Relaxed structures: Ag2GeTe3

In Ag2GeTe3, a fraction x of the Ge atoms was replaced by Si. Every composition used one cell of 12 atoms with 2 of these sites, and the atoms and the lattice relaxed.

Ag2GeTe3 (Cm), relaxed in N12 (VASP):
{"group": "Cm", "cell": {"a": 7.728, "b": 13.165, "c": 4.452, "beta": 125.16}, "sites": [["Ag", "4b", 0.0009, 0.336, 0.0009], ["Ge", "2a", 0.026, 0, 0.026], ["Te", "2a", 0.2776, 0.5, 0.2775], ["Te", "4b", 0.25, 0.1638, 0.2501]]}

Ag2GeTe3 (Cm), relaxed in r2SCAN+rVV10 (our DFT code):
{"group": "Cm", "cell": {"a": 7.729, "b": 13.14, "c": 4.445, "beta": 125.09}, "sites": [["Ag", "4b", 0.0007, 0.3369, 0.0007], ["Ge", "2a", 0.027, 0, 0.0269], ["Te", "2a", 0.2783, 0.5, 0.2781], ["Te", "4b", 0.2493, 0.1642, 0.2495]]}

Ag2GeTe3 (Cm), relaxed in HSE06 (our DFT code):
{"group": "Cm", "cell": {"a": 7.825, "b": 13.267, "c": 4.419, "beta": 124.36}, "sites": [["Ag", "4b", 0.0017, 0.3373, 0.0018], ["Ge", "2a", 0.0315, 0, 0.0314], ["Te", "2a", 0.2816, 0.5, 0.2813], ["Te", "4b", 0.2444, 0.163, 0.2446]]}

Ag2GeTe3 (Cm), relaxed in HSE12+SOC (our DFT code):
{"group": "Cm", "cell": {"a": 7.83, "b": 13.262, "c": 4.405, "beta": 124.23}, "sites": [["Ag", "4b", 0.0019, 0.3377, 0.002], ["Ge", "2a", 0.0323, 0, 0.0322], ["Te", "2a", 0.2826, 0.5, 0.2824], ["Te", "4b", 0.2433, 0.163, 0.2434]]}

Ag4SiGeTe6 (Cm), relaxed in N12 (VASP):
{"group": "Cm", "cell": {"a": 7.708, "b": 13.085, "c": 7.708, "beta": 110.42}, "sites": [["Ag", "4b", 0.0008, 0.1623, 0.5011], ["Ag", "4b", 0.4971, 0.1645, 0.0008], ["Ge", "2a", 0.4875, 0, 0.5127], ["Si", "2a", 0.4857, 0.5, 0.0139], ["Te", "2a", 0.3456, 0, 0.1292], ["Te", "2a", 0.3712, 0.5, 0.6549], ["Te", "4b", 0.3771, 0.1649, 0.6235], ["Te", "4b", 0.3773, 0.3414, 0.122]]}

Ag4SiGeTe6 (Cm), relaxed in r2SCAN+rVV10 (our DFT code):
{"group": "Cm", "cell": {"a": 7.722, "b": 13.072, "c": 7.721, "beta": 110.71}, "sites": [["Ag", "4b", 0.0012, 0.1612, 0.5008], ["Ag", "4b", 0.4965, 0.1635, 0.001], ["Ge", "2a", 0.4871, 0, 0.5137], ["Si", "2a", 0.4848, 0.5, 0.0148], ["Te", "2a", 0.3484, 0, 0.1318], ["Te", "2a", 0.3692, 0.5, 0.6521], ["Te", "4b", 0.3767, 0.3401, 0.1217], ["Te", "4b", 0.3781, 0.1653, 0.6231]]}

Ag4SiGeTe6 (Cm), relaxed in HSE06 (our DFT code):
{"group": "Cm", "cell": {"a": 7.812, "b": 13.198, "c": 7.81, "beta": 112.03}, "sites": [["Ag", "4b", 0.4976, 0.163, 0.0021], ["Ag", "4b", 0.4993, 0.3394, 0.5005], ["Ge", "2a", 0.483, 0, 0.517], ["Si", "2a", 0.4846, 0.5, 0.0158], ["Te", "2a", 0.3496, 0, 0.1358], ["Te", "2a", 0.3644, 0.5, 0.6512], ["Te", "4b", 0.3792, 0.1644, 0.6213], ["Te", "4b", 0.3804, 0.3416, 0.1188]]}

Ag4SiGeTe6 (Cm), relaxed in HSE12+SOC (our DFT code):
{"group": "Cm", "cell": {"a": 7.814, "b": 13.196, "c": 7.814, "beta": 112.33}, "sites": [["Ag", "4b", 0.4976, 0.1627, 0.0026], ["Ag", "4b", 0.4992, 0.34, 0.5004], ["Ge", "2a", 0.4823, 0, 0.5176], ["Si", "2a", 0.4843, 0.5, 0.016], ["Te", "2a", 0.3496, 0, 0.1365], ["Te", "2a", 0.3633, 0.5, 0.6509], ["Te", "4b", 0.3798, 0.1645, 0.621], ["Te", "4b", 0.3809, 0.3417, 0.1183]]}

Ag2SiTe3 (Cm), relaxed in N12 (VASP):
{"group": "Cm", "cell": {"a": 7.686, "b": 13.004, "c": 4.326, "beta": 124.19}, "sites": [["Ag", "4b", 0.0032, 0.3383, 0.0026], ["Si", "2a", 0.0296, 0, 0.0304], ["Te", "2a", 0.29, 0.5, 0.2903], ["Te", "4b", 0.2397, 0.16, 0.2397]]}

Ag2SiTe3 (Cm), relaxed in r2SCAN+rVV10 (our DFT code):
{"group": "Cm", "cell": {"a": 7.714, "b": 13.005, "c": 4.321, "beta": 124.03}, "sites": [["Ag", "4b", 0.0033, 0.3393, 0.0033], ["Si", "2a", 0.0312, 0, 0.0312], ["Te", "2a", 0.2881, 0.5, 0.2877], ["Te", "4b", 0.2397, 0.1612, 0.2399]]}

Ag2SiTe3 (Cm), relaxed in HSE06 (our DFT code):
{"group": "Cm", "cell": {"a": 7.799, "b": 13.138, "c": 4.3, "beta": 123.46}, "sites": [["Ag", "4b", 0.0045, 0.3394, 0.0045], ["Si", "2a", 0.0345, 0, 0.0344], ["Te", "2a", 0.291, 0.5, 0.2908], ["Te", "4b", 0.2355, 0.1597, 0.2356]]}
